Relaxed point defects in Ti3Pt9Ni3Sc (P4/mmm)

Each is one defect in a periodic cell, named by the atoms that it adds and removes. Nearby atoms may have rearranged, and its site needn't be the most stable one. Unless it was free, the lattice is the bulk crystal's, which may come from another functional.

One Ni vacancy (Ni14Pt45Sc5Ti15), relaxed in r2SCAN:
79
Lattice="-3.8894 -7.7788 0 -7.7788 3.8894 0 3.8894 0 -15.2217" pbc="T T T"
Ti -7.778 -3.887 -15.215
Pt -5.833 -1.943 -15.217
Pt -3.894 -5.837 -13.242
Pt -0.002 -5.833 -13.229
Pt -5.835 -3.89 -13.229
Pt -1.945 -3.889 -13.241
Pt -3.888 -1.945 -13.23
Pt 0.004 -1.942 -13.242
Pt -5.834 0.001 -13.229
Pt -1.942 -0.005 -13.242
Pt 1.941 0.004 -13.241
Pt -3.889 1.944 -13.24
Ni -1.975 -5.831 -11.413
Ti -7.795 -3.908 -11.369
Ti -3.87 -3.906 -11.369
Ti -0.018 -3.873 -11.369
Ni -5.834 -1.944 -11.405
Ni -1.915 -1.947 -11.413
Ni 1.947 -1.915 -11.413
Ti -3.873 0.018 -11.369
Ti 0 0 -11.351
Ni -1.947 1.914 -11.413
Pt -3.892 -5.827 -9.554
Pt -5.836 -3.897 -9.619
Pt 0.002 -1.952 -9.554
Pt -7.787 -1.943 -9.619
Pt -3.882 -1.946 -9.618
Pt -5.833 0.008 -9.619
Pt -1.952 -0.002 -9.554
Pt 1.952 0.002 -9.554
Pt -1.945 -3.889 -9.546
Pt -3.889 1.945 -9.546
Ni -5.851 -5.821 -7.611
Ni -1.931 -5.817 -7.611
Sc -7.711 -3.815 -7.611
Sc -3.964 -3.822 -7.611
Ni -1.958 -1.961 -7.611
Sc -7.704 -0.067 -7.611
Sc -3.957 -0.075 -7.611
Sc 0 0 -7.611
Ni -5.817 1.931 -7.611
Pt -3.892 -5.827 -5.668
Pt -9.716 -3.887 -5.668
Pt -1.945 -3.89 -5.676
Pt 0.002 -1.952 -5.667
Pt -1.952 -0.002 -5.667
Pt -3.889 1.945 -5.676
Pt -5.836 -3.897 -5.603
Pt -7.786 -1.943 -5.603
Pt -3.881 -1.947 -5.603
Pt -5.832 0.008 -5.603
Ti -7.795 -3.908 -3.853
Ti -3.871 -3.906 -3.852
Ti -7.798 0.016 -3.852
Ti -3.873 0.019 -3.852
Ti 0 0 -3.87
Ni -5.837 -5.864 -3.809
Ni -1.975 -5.832 -3.809
Ni -5.834 -1.945 -3.817
Ni -1.914 -1.947 -3.809
Ni -5.832 1.975 -3.809
Pt -3.893 -5.837 -1.979
Pt -9.726 -3.884 -1.979
Pt -5.834 -3.891 -1.992
Pt -1.944 -3.89 -1.981
Pt -7.78 -1.944 -1.992
Pt -3.888 -1.946 -1.993
Pt -5.834 0.001 -1.993
Pt -1.941 -0.004 -1.98
Pt -7.774 1.948 -1.98
Pt -3.89 1.945 -1.982
Pt -5.834 -5.832 0
Ti -7.78 -3.886 0
Ti -3.889 -3.889 0
Pt -5.835 -1.946 -0.005
Pt -1.944 -1.947 0
Ti -7.777 -0.003 0
Ti -3.89 -0.003 -0.007
Pt -5.834 1.945 0
